Relaxed structures: P42/mnm MgF2(100) on I41/amd LuPO4(110)

2 cells of MgF2(100) on 1 of LuPO4(110), with [011] along [1-1-1]; the film is strained by +3.4% and −2.3% in the plane and −0.9% along its normal. The learned potential PET-MAD placed the film on the substrate, for up to three pairs of terminations. DFT then relaxed up to 6 Å on each side of the interface, with the rest of the substrate held and the rest of the film rigid, and the same atoms of each slab alone.

The interface (32 F, 8 Lu, 16 Mg, 32 O and 8 P atoms), relaxed in r2SCAN+rVV10:
96
Lattice="5.5891 0 0 -2.4616 5.0178 0 0 0 50.4" pbc="T T F"
O 4.391 1.197 6.65
O -1.256 3.81 6.641
P 4.358 2.506 7.438
Lu 0.33 5.015 7.657
O 3.084 2.234 8.336
O 0.037 2.784 8.344
O 1.239 0.346 9.146
O 1.882 4.672 9.153
Lu 1.564 2.51 9.944
P 5.588 0 9.986
O -0.203 1.262 10.83
O 3.334 3.755 10.827
O 2.582 1.259 11.531
O 0.546 3.757 11.533
P 2.795 0 12.382
Lu -1.231 2.509 12.382
O 4.021 0.37 13.228
O -0.894 4.648 13.228
O 0.337 2.139 13.908
O 2.79 2.879 13.908
Lu 0 0 14.754
P 1.564 2.509 14.754
O 1.772 1.245 15.599
O 1.355 3.773 15.599
O 4.567 1.245 16.28
O -1.439 3.773 16.28
Lu 2.795 0 17.125
P -1.231 2.509 17.125
O 3.132 2.139 17.971
O -0.004 2.879 17.971
O 1.227 0.37 18.651
O 1.901 4.648 18.651
P 0 0 19.497
Lu 1.564 2.509 19.497
O -0.206 1.272 20.341
O 3.33 3.755 20.355
O 2.582 1.28 21.041
O 0.528 3.755 21.009
P 2.803 0 21.864
Lu -1.219 2.509 21.889
O 4.051 0.362 22.684
O -0.865 4.636 22.739
O 0.394 2.12 23.398
O 2.833 2.876 23.477
Lu -0.005 0.009 24.211
P 1.579 2.511 24.308
O 1.333 3.792 25.121
O 1.769 1.279 25.206
F 4.472 1.251 25.475
F -1.479 3.93 25.797
Mg 0.174 4.862 26.423
Mg 4.183 2.373 26.937
F 0.15 3.19 27.642
F 3.917 0.621 27.765
F 1.22 0.625 27.967
F 2.835 3.129 28.059
Mg 1.312 2.321 28.987
Mg 2.841 4.863 28.988
F -0.269 1.588 29.9
F 1.334 4.045 29.966
F 2.54 1.557 30.342
F -1.489 4.084 30.336
Mg 4.098 2.336 31.276
Mg 0.073 4.845 31.276
F 4.114 0.581 32.177
F 0.089 3.09 32.177
F 1.318 0.584 32.645
F 2.882 3.093 32.645
Mg 1.304 2.336 33.548
Mg 2.867 4.845 33.548
F -0.274 1.58 34.452
F 1.289 4.089 34.452
F 2.522 1.579 34.916
F -1.504 4.088 34.916
Mg 4.098 2.336 35.822
Mg 0.073 4.845 35.822
F 4.114 0.581 36.722
F 0.089 3.09 36.722
F 1.318 0.584 37.191
F 2.882 3.093 37.191
Mg 1.304 2.336 38.094
Mg 2.867 4.845 38.094
F -0.272 1.577 39.008
F 1.291 4.085 39.008
F 2.516 1.581 39.479
F -1.509 4.09 39.479
Mg 4.1 2.336 40.382
Mg 0.074 4.845 40.382
F 4.128 0.576 41.282
F 0.103 3.085 41.282
F 1.397 0.539 41.832
F 2.961 3.048 41.832
Mg 1.258 2.368 42.685
Mg 2.822 4.877 42.685
F -0.02 1.423 43.697
F 1.544 3.932 43.697

The strained slab of P42/mnm MgF2(100) alone (32 F and 16 Mg atoms), relaxed in r2SCAN+rVV10:
48
Lattice="5.5891 0 0 -2.4616 5.0178 0 0 0 32" pbc="T T F"
F 2.8 1.424 7.007
F -1.226 3.933 7.007
Mg 4.089 2.362 8
Mg 0.064 4.871 8
F 4.229 0.533 8.852
F 0.203 3.042 8.852
F 1.376 0.568 9.41
F 2.94 3.077 9.41
Mg 1.343 2.33 10.297
Mg 2.907 4.839 10.297
F -0.24 1.575 11.204
F 1.323 4.085 11.203
F 2.558 1.573 11.681
F -1.468 4.082 11.681
Mg 4.135 2.332 12.591
Mg 0.11 4.84 12.591
F 4.151 0.577 13.492
F 0.126 3.085 13.492
F 1.355 0.58 13.96
F 2.919 3.089 13.96
Mg 1.341 2.332 14.863
Mg 2.905 4.841 14.863
F -0.237 1.576 15.767
F 1.326 4.085 15.767
F 2.558 1.575 16.231
F -1.467 4.084 16.231
Mg 4.135 2.332 17.137
Mg 0.11 4.84 17.137
F 4.151 0.577 18.037
F 0.126 3.085 18.037
F 1.355 0.58 18.506
F 2.919 3.089 18.506
Mg 1.341 2.332 19.409
Mg 2.905 4.841 19.409
F -0.235 1.572 20.323
F 1.328 4.081 20.323
F 2.553 1.577 20.794
F -1.472 4.086 20.794
Mg 4.137 2.332 21.697
Mg 0.111 4.841 21.697
F 4.165 0.572 22.597
F 0.14 3.081 22.597
F 1.434 0.535 23.147
F 2.998 3.044 23.147
Mg 1.295 2.364 24
Mg 2.859 4.873 24
F 0.017 1.419 25.012
F 1.581 3.928 25.012
